Relaxed structures from a DFT study of N in place of O at the 180° domain wall on (100) in tetragonal PbTiO3

They can include metastable forms and reference structures, such as a clean host or a free molecule. Learned potentials proposed many of the starting structures, and made any amorphous part.

The defect with the wall at one place (NO107Pb36Ti36, charge -1), relaxed in r2SCAN+rVV10:
180
Lattice="8.2658 0 0 0 7.8106 0 0.0004 0.0001 35.1343" pbc="T T T"
O 2.032 1.864 0.005
O 6.165 1.864 0.005
O 2.033 5.768 0.005
O 6.164 5.768 0.005
O 0.077 1.919 1.925
O 4.209 1.919 1.925
Ti 1.889 2.007 1.944
Ti 6.022 2.007 1.945
O 0.077 5.824 1.924
O 4.209 5.824 1.925
Ti 1.889 5.913 1.944
Ti 6.022 5.912 1.944
O 2.146 3.877 1.97
O 6.279 3.878 1.97
O 2.146 7.783 1.97
O 6.279 7.783 1.969
Pb 3.771 0.029 3.905
Pb 7.903 0.029 3.905
O 2.192 1.925 3.906
O 6.325 1.925 3.906
Pb 3.771 3.933 3.905
Pb 7.903 3.933 3.905
O 2.192 5.83 3.906
O 6.326 5.831 3.905
O 0.101 1.937 5.848
O 4.233 1.937 5.849
O 0.1 5.842 5.849
O 4.233 5.842 5.847
Ti 1.871 1.95 5.856
Ti 6.003 1.95 5.858
O 2.194 3.892 5.854
O 6.327 3.892 5.853
Ti 1.871 5.855 5.856
Ti 6.004 5.855 5.855
O 2.194 7.797 5.855
O 6.327 7.797 5.854
O 2.195 1.939 7.805
O 6.328 1.939 7.804
Pb 3.771 3.901 7.818
Pb 7.904 3.9 7.818
O 2.198 5.844 7.803
O 6.327 5.844 7.803
Pb 3.771 7.804 7.818
Pb 7.904 7.805 7.818
O 6.324 3.894 9.75
O 0.098 5.846 9.745
O 6.324 7.8 9.75
O 0.099 1.942 9.755
Ti 1.869 1.944 9.765
O 4.231 1.942 9.757
Ti 6.002 1.944 9.769
O 2.192 3.894 9.751
Ti 1.866 5.849 9.765
O 4.233 5.847 9.754
Ti 6.002 5.849 9.763
O 2.192 7.8 9.75
Pb 3.771 0.001 11.73
Pb 7.898 0.004 11.735
O 2.192 1.941 11.707
O 6.325 1.942 11.704
Pb 3.771 3.89 11.73
Pb 7.897 3.887 11.735
O 2.182 5.848 11.704
O 6.325 5.847 11.702
O 0.092 1.942 13.644
O 6.308 3.899 13.645
O 4.216 5.849 13.643
O 6.312 7.799 13.644
Ti 1.859 1.948 13.678
O 4.227 1.942 13.657
Ti 5.998 1.947 13.696
O 2.184 3.896 13.652
O 0.089 5.848 13.676
Ti 5.989 5.85 13.656
Ti 1.864 5.852 13.664
O 2.183 7.802 13.655
O 2.173 1.943 15.615
O 6.294 1.936 15.619
Pb 3.771 3.932 15.643
O 2.19 5.846 15.595
O 6.282 5.85 15.597
Pb 3.767 7.788 15.641
Pb 7.926 3.962 15.67
Pb 7.92 7.77 15.658
O 2.192 0.009 17.572
O 6.289 0.005 17.573
O 0.086 1.941 17.58
O 4.207 1.94 17.576
Ti 1.867 1.954 17.572
Ti 5.982 1.963 17.572
O 2.193 3.879 17.576
O 6.282 3.879 17.569
N 0.024 5.836 17.591
O 4.243 5.84 17.577
Ti 1.808 5.86 17.572
Ti 6.042 5.87 17.568
Pb 7.962 4.027 19.435
Pb 3.776 0.021 19.485
O 2.179 1.926 19.53
O 6.288 1.922 19.526
Pb 3.787 3.976 19.48
O 2.201 5.835 19.549
Pb 7.933 7.806 19.451
O 6.274 5.833 19.55
Ti 6.041 2.026 21.439
O 0.083 1.932 21.544
O 4.224 1.92 21.521
Ti 1.895 2.018 21.47
O 2.163 3.883 21.481
O 6.271 3.886 21.507
O 0.086 5.825 21.494
O 4.209 5.838 21.544
Ti 1.906 5.925 21.486
Ti 6.027 5.923 21.485
O 2.153 7.791 21.482
O 6.295 7.786 21.5
Pb 4.111 0.215 23.384
Pb 8.192 0.199 23.369
O 2.078 1.876 23.433
O 6.195 1.86 23.441
Pb 4.099 4.086 23.387
Pb 8.219 4.095 23.379
O 2.043 5.769 23.437
O 6.215 5.781 23.441
O 4.015 1.916 25.367
O 8.151 1.92 25.361
Ti 2.202 2 25.355
Ti 6.339 2.002 25.357
O 1.948 3.876 25.414
O 6.077 3.878 25.407
O 4.014 5.821 25.356
O 8.148 5.817 25.382
Ti 2.204 5.909 25.36
Ti 6.341 5.905 25.369
O 1.949 7.783 25.415
O 6.083 7.782 25.418
Pb 0.32 0.03 27.301
Pb 4.449 0.034 27.302
O 1.899 1.922 27.344
O 6.031 1.925 27.344
Pb 0.32 3.936 27.301
Pb 4.449 3.933 27.304
O 1.903 5.827 27.344
O 6.025 5.825 27.345
O 3.986 1.931 29.293
O 8.12 1.931 29.295
Ti 2.214 1.956 29.272
Ti 6.348 1.956 29.273
O 1.893 3.888 29.299
O 6.023 3.888 29.299
O 3.987 5.837 29.297
O 8.119 5.837 29.291
Ti 2.215 5.862 29.274
Ti 6.347 5.861 29.276
O 1.892 7.793 29.298
O 6.024 7.794 29.296
Pb 0.311 0.033 31.217
Pb 4.443 0.033 31.217
O 1.888 1.922 31.241
O 6.021 1.922 31.241
Pb 0.311 3.937 31.217
Pb 4.443 3.937 31.217
O 1.887 5.829 31.241
O 6.022 5.829 31.241
O 3.998 1.92 33.224
O 8.131 1.92 33.224
Ti 2.187 2.009 33.188
Ti 6.32 2.009 33.188
O 1.926 3.879 33.181
O 6.059 3.879 33.181
O 3.998 5.825 33.223
O 8.131 5.825 33.225
Ti 2.186 5.914 33.188
Ti 6.32 5.915 33.188
O 1.925 7.784 33.182
O 6.058 7.784 33.183
Pb 4.116 0.201 35.126
Pb 8.248 0.201 35.126
Pb 4.115 4.106 35.126
Pb 8.248 4.106 35.127
